Relaxed structures from a DFT study of dicobalt hexacarbonyl tert-butylacetylene adsorbed on β-Si3N4(0001) with 6.0 NH2 and 6.0 NH per nm²

They can include metastable forms and reference structures, such as a clean host or a free molecule. Learned potentials proposed many of the starting structures, and made any amorphous part.

A slab (C12Co2H55N69O6Si45), relaxed in r2SCAN+rVV10 with the first 60 atoms held:
189
Lattice="13.1581 0 0 -6.5791 11.3953 0 0 0 33" pbc="T T F"
H 10.907 0.976 5
H 6.859 1.361 5
H 1.971 1.461 5
H 4.328 4.775 5
H 0.28 5.159 5
H 8.55 5.26 5
H -2.251 8.573 5
H 6.859 8.957 5
H 1.971 9.058 5
H 4.546 1.866 5.36
H -0.657 2.727 5.36
H 9.268 3.005 5.359
H -2.033 5.664 5.36
H 5.922 6.525 5.36
H 2.689 6.803 5.359
H 4.546 9.463 5.36
H -0.657 10.323 5.36
H -3.89 10.602 5.359
N 8.772 0 6.197
Si 10.487 0.212 6.197
Si 7.731 1.379 6.197
Si 1.52 2.207 6.197
N -0.203 2.392 6.197
N 4.609 2.426 6.197
N 8.752 2.779 6.197
N 2.193 3.798 6.197
Si 3.908 4.011 6.197
Si 1.152 5.177 6.197
Si 8.099 6.006 6.197
N -1.97 6.225 6.197
N 6.376 6.191 6.197
N 2.173 6.577 6.197
N -4.386 7.597 6.197
Si -2.672 7.809 6.197
Si 7.731 8.975 6.197
Si 1.52 9.804 6.197
N -0.203 9.989 6.197
N 4.609 10.023 6.197
N -4.406 10.375 6.197
N 4.386 0 7.649
N 10.985 1.02 7.649
N 1.97 1.372 7.649
N 6.782 1.406 7.649
Si 5.059 1.591 7.649
Si -1.152 2.42 7.649
Si 9.251 3.586 7.649
N -2.193 3.799 7.649
N 4.406 4.818 7.649
N 0.203 5.205 7.649
N 8.549 5.171 7.649
Si -1.52 5.389 7.649
Si 5.427 6.218 7.649
Si 2.672 7.384 7.649
N 4.386 7.597 7.649
N -2.173 8.617 7.649
N 1.97 8.969 7.649
N 6.782 9.003 7.649
Si 5.059 9.188 7.649
Si -1.152 10.017 7.649
Si -3.908 11.183 7.649
N 8.773 0.001 9.13
Si 10.494 0.201 9.103
Si 7.739 1.391 9.099
Si 1.506 2.208 9.101
N -0.219 2.391 9.095
N 4.615 2.413 9.094
N 8.76 2.793 9.095
N 2.192 3.798 9.131
Si 3.913 3.999 9.102
Si 1.158 5.189 9.103
Si 8.085 6.006 9.103
N -1.961 6.212 9.095
N 6.36 6.19 9.095
N 2.181 6.591 9.096
N -4.386 7.597 9.132
Si -2.665 7.797 9.101
Si 7.738 8.986 9.102
Si 1.507 9.805 9.102
N -0.219 9.989 9.095
N 4.618 10.01 9.095
N -4.398 10.388 9.095
N 6.792 1.419 10.55
N 10.991 1.002 10.558
N 1.953 1.375 10.554
Si 5.073 1.588 10.555
Si -1.163 2.407 10.558
Si 9.247 3.603 10.556
N -2.192 3.798 10.648
N 4.41 4.802 10.556
N 0.216 5.218 10.558
N 8.532 5.176 10.557
Si -1.503 5.385 10.557
Si 5.415 6.206 10.557
Si 2.666 7.401 10.558
N -2.169 8.601 10.555
N 1.953 8.974 10.557
N 6.795 9.016 10.556
Si 5.075 9.184 10.557
Si -1.162 10.006 10.556
Si -3.913 11.196 10.557
N 4.385 0 10.655
N 4.386 7.597 10.651
N -0.157 2.418 11.94
N 4.559 2.455 11.936
N 8.753 2.725 11.936
N 6.422 6.213 11.938
N -2.017 6.25 11.938
N 2.169 6.528 11.94
N -0.155 10.018 11.938
N 4.564 10.051 11.938
N -4.406 10.318 11.941
Si 10.477 0.229 12.023
Si 7.725 1.363 12.007
Si 1.538 2.212 12.012
Si 3.896 4.03 12.022
Si 1.142 5.163 12.024
Si 8.116 6.003 12.024
Si -2.683 7.822 12.013
Si 7.72 8.955 12.021
Si 1.54 9.806 12.021
N 8.772 0.001 12.178
N 2.192 3.8 12.181
N 8.772 7.595 12.187
H 4.141 1.826 12.62
H 9.506 2.682 12.621
H -0.496 3.096 12.622
H -2.429 5.617 12.624
H 2.92 6.494 12.628
H 6.076 6.883 12.625
H 4.152 9.418 12.622
H -3.648 10.268 12.62
H -0.487 10.699 12.619
N 10.906 1.127 13.433
N 6.715 1.307 13.412
N 2.098 1.371 13.424
N 4.334 4.923 13.432
N 0.15 5.086 13.436
N 8.677 5.176 13.433
N -2.222 8.724 13.421
N 6.714 8.886 13.423
N 2.097 8.983 13.434
H 1.755 0.425 13.532
H 6.075 2.084 13.513
H -1.228 8.896 13.506
H 11.88 1.34 13.587
H 8.363 4.228 13.583
H 5.31 5.123 13.593
H -0.509 5.835 13.593
H 1.78 8.04 13.603
H 6.045 9.628 13.567
H 10.443 0.837 14.284
H 7.26 1.184 14.254
H 1.959 1.911 14.267
H 3.856 4.647 14.278
H 0.648 4.852 14.284
H 8.629 5.717 14.286
H -2.58 8.31 14.272
H 7.186 8.632 14.279
H 2.106 9.54 14.276
H 4.591 0.101 14.643
H -4.175 9.468 15.361
C 4.591 0.093 15.724
H 1.426 0.361 15.926
O 8.462 0.052 16.053
O 2.707 3.318 16.083
O 7.052 3.098 16.204
O -0.675 7.938 16.179
C -4.175 9.231 16.427
C 0.841 11.167 16.439
C 6.155 2.472 16.536
C 3.504 2.587 16.465
C -0.736 9.032 16.511
H -3.391 8.497 16.624
H 8.025 8.777 16.691
C -2.678 11.142 16.816
C 1.458 0.079 16.98
Co -0.768 10.702 17.03
Co 4.745 1.513 17.053
H -6.068 10.992 17.232
C -3.963 10.505 17.26
H 1.551 0.983 17.584
C -3.94 10.155 18.746
C 4.582 1.763 18.812
C -0.606 10.494 18.793
H -3.168 9.415 18.962
H -4.903 9.737 19.045
H -3.75 11.039 19.357
O 4.464 1.931 19.935
O -0.495 10.369 19.923

A slab (C12Co2H55N69O6Si45), relaxed in r2SCAN+rVV10 with the first 60 atoms held:
189
Lattice="13.1581 0 0 -6.5791 11.3953 0 0 0 33" pbc="T T F"
H 10.907 0.976 5
H 6.859 1.361 5
H 1.971 1.461 5
H 4.328 4.775 5
H 0.28 5.159 5
H 8.55 5.26 5
H -2.251 8.573 5
H 6.859 8.957 5
H 1.971 9.058 5
H 4.546 1.866 5.36
H -0.657 2.727 5.36
H 9.268 3.005 5.359
H -2.033 5.664 5.36
H 5.922 6.525 5.36
H 2.689 6.803 5.359
H 4.546 9.463 5.36
H -0.657 10.323 5.36
H -3.89 10.602 5.359
N 8.772 0 6.197
Si 10.487 0.212 6.197
Si 7.731 1.379 6.197
Si 1.52 2.207 6.197
N -0.203 2.392 6.197
N 4.609 2.426 6.197
N 8.752 2.779 6.197
N 2.193 3.798 6.197
Si 3.908 4.011 6.197
Si 1.152 5.177 6.197
Si 8.099 6.006 6.197
N -1.97 6.225 6.197
N 6.376 6.191 6.197
N 2.173 6.577 6.197
N -4.386 7.597 6.197
Si -2.672 7.809 6.197
Si 7.731 8.975 6.197
Si 1.52 9.804 6.197
N -0.203 9.989 6.197
N 4.609 10.023 6.197
N -4.406 10.375 6.197
N 4.386 0 7.649
N 10.985 1.02 7.649
N 1.97 1.372 7.649
N 6.782 1.406 7.649
Si 5.059 1.591 7.649
Si -1.152 2.42 7.649
Si 9.251 3.586 7.649
N -2.193 3.799 7.649
N 4.406 4.818 7.649
N 0.203 5.205 7.649
N 8.549 5.171 7.649
Si -1.52 5.389 7.649
Si 5.427 6.218 7.649
Si 2.672 7.384 7.649
N 4.386 7.597 7.649
N -2.173 8.617 7.649
N 1.97 8.969 7.649
N 6.782 9.003 7.649
Si 5.059 9.188 7.649
Si -1.152 10.017 7.649
Si -3.908 11.183 7.649
N 8.772 0 9.132
Si 10.493 0.201 9.102
Si 7.738 1.391 9.103
Si 1.506 2.207 9.103
N -0.219 2.391 9.095
N 4.618 2.413 9.095
N 8.76 2.792 9.095
N 2.193 3.798 9.13
Si 3.913 3.998 9.099
Si 1.159 5.188 9.102
Si 8.086 6.007 9.102
N -1.962 6.211 9.095
N 6.361 6.192 9.094
N 2.181 6.59 9.095
N -4.386 7.598 9.131
Si -2.665 7.797 9.103
Si 7.738 8.987 9.101
Si 1.506 9.805 9.101
N -0.219 9.988 9.095
N 4.617 10.01 9.096
N -4.399 10.389 9.095
N 4.411 4.803 10.55
N 4.385 -0.001 10.649
N 10.989 1.002 10.557
N 1.952 1.376 10.558
N 6.795 1.418 10.557
Si 5.075 1.585 10.556
Si -1.163 2.408 10.558
Si 9.246 3.602 10.557
N 0.216 5.217 10.556
N 8.532 5.175 10.556
Si -1.504 5.386 10.558
Si 5.417 6.208 10.555
Si 2.667 7.399 10.556
N -2.169 8.599 10.558
N 1.954 8.973 10.555
N 6.793 9.016 10.555
Si 5.074 9.185 10.558
Si -1.164 10.004 10.557
Si -3.913 11.199 10.558
N -2.193 3.798 10.651
N 4.386 7.597 10.655
N -0.157 2.416 11.939
N 4.563 2.453 11.936
N 8.749 2.726 11.938
N 6.425 6.218 11.936
N -2.011 6.253 11.94
N 2.172 6.521 11.938
N -0.158 10.016 11.939
N 4.561 10.052 11.942
N -4.407 10.322 11.941
Si 10.475 0.231 12.021
Si 7.72 1.364 12.024
Si 1.538 2.207 12.023
Si 3.896 4.024 12.007
Si 1.142 5.158 12.021
Si 8.12 6.005 12.021
Si -2.679 7.824 12.024
Si 7.725 8.957 12.014
Si 1.536 9.807 12.014
N 8.771 0.001 12.187
N 2.193 3.798 12.179
N -4.385 7.596 12.182
H 4.147 1.822 12.621
H 9.503 2.69 12.624
H -0.499 3.091 12.622
H -2.417 5.619 12.628
H 2.928 6.47 12.62
H 6.089 6.894 12.621
H 4.142 9.42 12.623
H -3.651 10.277 12.623
H -0.5 10.688 12.624
N 10.915 1.136 13.426
N 6.723 1.292 13.433
N 2.104 1.388 13.433
N 4.351 4.928 13.412
N 0.15 5.087 13.432
N 8.676 5.178 13.431
N -2.249 8.722 13.436
N 6.72 8.891 13.427
N 2.088 8.959 13.422
H 5.345 5.09 13.519
H 1.737 8.013 13.513
H 6.076 9.663 13.544
H 1.802 0.438 13.588
H 11.893 1.342 13.571
H 6.057 2.037 13.582
H 8.363 4.232 13.589
H -0.509 5.832 13.602
H -1.271 8.918 13.592
H 10.459 0.85 14.279
H 7.214 1.063 14.286
H 2.085 1.935 14.283
H 3.965 4.524 14.254
H 0.623 4.794 14.275
H 8.673 5.729 14.278
H -2.699 8.406 14.284
H 7.255 8.726 14.269
H 1.92 9.48 14.273
H 4.352 7.313 14.662
H 3.776 10.236 15.376
C 4.332 7.311 15.742
O 2.336 3.993 16.028
H 6.209 9.868 16.022
O 8.046 7.293 16.099
O 5.656 3.651 16.23
O 0.609 7.997 16.167
C 2.613 5.033 16.422
C 3.531 10.347 16.435
C 7.016 6.97 16.487
C 1.575 7.483 16.502
C 5.573 4.742 16.562
H 2.491 10.054 16.589
H 10.206 0.004 16.714
C 4.374 8.073 16.84
Co 3.021 6.652 17.029
Co 5.462 6.445 17.076
C 5.918 9.987 17.067
C 4.479 9.5 17.296
H 5.988 11.047 17.322
H 6.623 9.438 17.693
C 5.75 6.458 18.837
C 2.743 6.605 18.79
C 4.116 9.652 18.772
H 3.075 9.378 18.948
H 4.252 10.69 19.084
H 4.748 9.024 19.402
O 2.569 6.567 19.918
O 5.947 6.477 19.962

A slab (C12Co2H55N69O6Si45), relaxed in r2SCAN+rVV10 with the first 60 atoms held:
189
Lattice="13.1581 0 0 -6.5791 11.3953 0 0 0 33" pbc="T T F"
H 10.907 0.976 5
H 6.859 1.361 5
H 1.971 1.461 5
H 4.328 4.775 5
H 0.28 5.159 5
H 8.55 5.26 5
H -2.251 8.573 5
H 6.859 8.957 5
H 1.971 9.058 5
H 4.546 1.866 5.36
H -0.657 2.727 5.36
H 9.268 3.005 5.359
H -2.033 5.664 5.36
H 5.922 6.525 5.36
H 2.689 6.803 5.359
H 4.546 9.463 5.36
H -0.657 10.323 5.36
H -3.89 10.602 5.359
N 8.772 0 6.197
Si 10.487 0.212 6.197
Si 7.731 1.379 6.197
Si 1.52 2.207 6.197
N -0.203 2.392 6.197
N 4.609 2.426 6.197
N 8.752 2.779 6.197
N 2.193 3.798 6.197
Si 3.908 4.011 6.197
Si 1.152 5.177 6.197
Si 8.099 6.006 6.197
N -1.97 6.225 6.197
N 6.376 6.191 6.197
N 2.173 6.577 6.197
N -4.386 7.597 6.197
Si -2.672 7.809 6.197
Si 7.731 8.975 6.197
Si 1.52 9.804 6.197
N -0.203 9.989 6.197
N 4.609 10.023 6.197
N -4.406 10.375 6.197
N 4.386 0 7.649
N 10.985 1.02 7.649
N 1.97 1.372 7.649
N 6.782 1.406 7.649
Si 5.059 1.591 7.649
Si -1.152 2.42 7.649
Si 9.251 3.586 7.649
N -2.193 3.799 7.649
N 4.406 4.818 7.649
N 0.203 5.205 7.649
N 8.549 5.171 7.649
Si -1.52 5.389 7.649
Si 5.427 6.218 7.649
Si 2.672 7.384 7.649
N 4.386 7.597 7.649
N -2.173 8.617 7.649
N 1.97 8.969 7.649
N 6.782 9.003 7.649
Si 5.059 9.188 7.649
Si -1.152 10.017 7.649
Si -3.908 11.183 7.649
N 8.772 0.001 9.131
Si 10.493 0.201 9.103
Si 7.738 1.391 9.103
Si 1.505 2.207 9.103
N -0.22 2.391 9.096
N 4.618 2.413 9.095
N 8.76 2.793 9.095
N 2.193 3.797 9.13
Si 3.913 3.998 9.099
Si 1.158 5.188 9.102
Si 8.086 6.006 9.103
N -1.962 6.211 9.095
N 6.361 6.191 9.095
N 2.181 6.59 9.094
N -4.386 7.598 9.132
Si -2.665 7.797 9.103
Si 7.738 8.987 9.1
Si 1.506 9.806 9.101
N -0.219 9.988 9.095
N 4.616 10.01 9.095
N -4.399 10.39 9.095
N 4.387 0.001 10.648
N 10.991 1.001 10.559
N 1.952 1.377 10.558
N 6.795 1.419 10.558
Si 5.076 1.587 10.556
Si -1.164 2.407 10.558
Si 9.246 3.602 10.558
N -2.193 3.798 10.649
N 4.41 4.802 10.55
N 0.216 5.217 10.556
N 8.531 5.176 10.558
Si -1.504 5.385 10.557
Si 5.416 6.207 10.555
Si 2.665 7.399 10.556
N -2.169 8.6 10.557
N 1.952 8.973 10.554
N 6.793 9.016 10.554
Si 5.072 9.183 10.555
Si -1.163 10.005 10.557
Si -3.911 11.2 10.556
N 4.384 7.596 10.652
N -0.158 2.418 11.94
N 4.563 2.454 11.937
N 8.753 2.725 11.94
N 6.424 6.222 11.936
N -2.016 6.251 11.937
N 2.168 6.524 11.938
N -0.159 10.016 11.939
N 4.556 10.046 11.938
N -4.4 10.321 11.938
Si 10.476 0.228 12.024
Si 7.723 1.363 12.023
Si 1.536 2.209 12.022
Si 3.893 4.024 12.007
Si 1.138 5.16 12.023
Si 8.119 6.007 12.023
Si -2.679 7.823 12.021
Si 7.727 8.96 12.01
Si 1.536 9.807 12.014
N 2.192 3.8 12.18
N -4.385 7.598 12.186
N 2.192 11.394 12.182
H 4.149 1.823 12.624
H 9.504 2.688 12.627
H -0.499 3.095 12.623
H -2.415 5.618 12.628
H 2.922 6.482 12.621
H 6.084 6.893 12.623
H 4.132 9.415 12.617
H -3.643 10.273 12.619
H -0.497 10.694 12.623
N 10.914 1.12 13.435
N 6.726 1.293 13.434
N 2.099 1.385 13.434
N 4.349 4.933 13.409
N 0.143 5.086 13.429
N 8.671 5.178 13.434
N -2.242 8.721 13.434
N 6.72 8.916 13.423
N 2.09 8.968 13.428
H 5.342 5.086 13.536
H 6.054 9.677 13.491
H 1.791 0.433 13.569
H 11.89 1.338 13.573
H 6.067 2.045 13.572
H 8.356 4.231 13.585
H -0.509 5.839 13.592
H 1.735 8.029 13.553
H -1.26 8.92 13.567
H 10.476 0.806 14.29
H 7.234 1.094 14.286
H 2.019 1.925 14.286
H 3.923 4.592 14.259
H 0.618 4.819 14.279
H 8.64 5.719 14.287
H -2.662 8.373 14.285
H 7.273 8.853 14.268
H 1.97 9.517 14.268
H 4.384 7.156 14.814
H 7.313 7.279 15.621
C 4.372 7.139 15.895
H 6.114 9.661 15.982
O 0.551 7.119 16.146
O 6.318 3.951 16.185
O 1.957 4.12 16.191
O 3.112 10.635 16.312
C 5.502 4.643 16.59
C 2.834 4.736 16.596
C 1.565 7.415 16.582
C 7.502 7.309 16.696
C 3.152 9.552 16.685
H 8.453 7.816 16.877
C 5.067 7.444 16.998
C 6.372 9.531 17.034
H 7.596 6.283 17.054
Co 4.221 5.678 17.183
Co 3.163 7.89 17.219
H 7.363 9.957 17.205
C 6.37 8.046 17.433
H 5.655 10.092 17.635
C 4.323 5.386 18.941
C 6.582 7.929 18.941
C 2.992 8.094 18.982
H 7.519 8.413 19.225
H 6.634 6.884 19.25
H 5.771 8.411 19.489
O 4.384 5.197 20.065
O 2.887 8.227 20.112
